Relaxed structures from a DFT study of the reaction CH3OH* → CH3O* + H* on Rh(111) precovered with 3.0 CH2CHCH2 per nm²

They can include metastable forms and reference structures, such as a clean host or a free molecule. Learned potentials proposed many of the starting structures, and made any amorphous part.

A slab (C9H15Rh64), relaxed in rev-vdW-DF2 with the first 32 atoms held:
88
Lattice="10.7803 0 0 -5.3901 9.336 0 0 0 22.5" pbc="T T F"
Rh 0 1.556 6
Rh 2.695 1.556 6
Rh 5.39 1.556 6
Rh 8.085 1.556 6
Rh -1.347 3.89 6
Rh 1.347 3.89 6
Rh 4.043 3.89 6
Rh 6.738 3.89 6
Rh -2.695 6.224 6
Rh 0 6.224 6
Rh 2.695 6.224 6
Rh 5.39 6.224 6
Rh -4.043 8.558 6
Rh -1.348 8.558 6
Rh 1.348 8.558 6
Rh 4.043 8.558 6
Rh 1.347 0.778 8.2
Rh 4.043 0.778 8.2
Rh 6.738 0.778 8.2
Rh 9.433 0.778 8.2
Rh 0 3.112 8.2
Rh 2.695 3.112 8.2
Rh 5.39 3.112 8.2
Rh 8.085 3.112 8.2
Rh -1.347 5.446 8.2
Rh 1.347 5.446 8.2
Rh 4.043 5.446 8.2
Rh 6.738 5.446 8.2
Rh -2.695 7.78 8.2
Rh 0 7.78 8.2
Rh 2.695 7.78 8.2
Rh 5.39 7.78 8.2
Rh 4.033 2.339 10.345
Rh 10.77 0.007 10.399
Rh -1.336 2.333 10.367
Rh 1.331 2.34 10.386
Rh 6.74 2.33 10.358
Rh -2.686 4.671 10.356
Rh 0.003 4.678 10.398
Rh 2.672 4.668 10.376
Rh 5.376 4.686 10.373
Rh -1.349 7.011 10.386
Rh 1.339 7.001 10.359
Rh 4.035 7.008 10.386
Rh 6.723 7.008 10.36
Rh -2.702 9.326 10.381
Rh -0.008 9.328 10.37
Rh 2.705 9.323 10.393
Rh 2.717 1.558 12.499
Rh 5.388 1.586 12.508
Rh 8.066 1.578 12.523
Rh -1.389 3.911 12.51
Rh 4.05 3.888 12.506
Rh 6.729 3.89 12.521
Rh -2.732 6.211 12.506
Rh 2.661 6.214 12.498
Rh -4.046 8.565 12.504
Rh 1.338 8.584 12.503
Rh -0.003 1.573 12.62
Rh 5.375 6.212 12.627
Rh -0.03 6.252 12.633
Rh 1.359 3.889 12.724
Rh 4.013 8.549 12.735
Rh -1.37 8.587 12.72
C 0.261 1.92 14.688
C 0.579 3.344 14.734
C 5.172 6.489 14.704
C -0.278 6.665 14.694
C 4.842 7.908 14.744
C -0.514 8.105 14.713
C 1.903 3.858 14.8
C 3.514 8.416 14.811
C -1.804 8.7 14.81
H 0.355 8.752 14.899
H 1.082 1.27 15.025
H 2.727 3.163 15
H -0.251 4.02 14.968
H 4.372 5.816 15.045
H -1.137 6.071 15.043
H 2.705 7.701 15.005
H 5.662 8.597 14.974
H 6.146 6.225 15.135
H -2.653 8.061 15.079
H 8.726 0.077 15.221
H 3.51 0.399 15.156
H -0.698 1.665 15.155
H 2.068 4.867 15.185
H 0.661 6.359 15.172
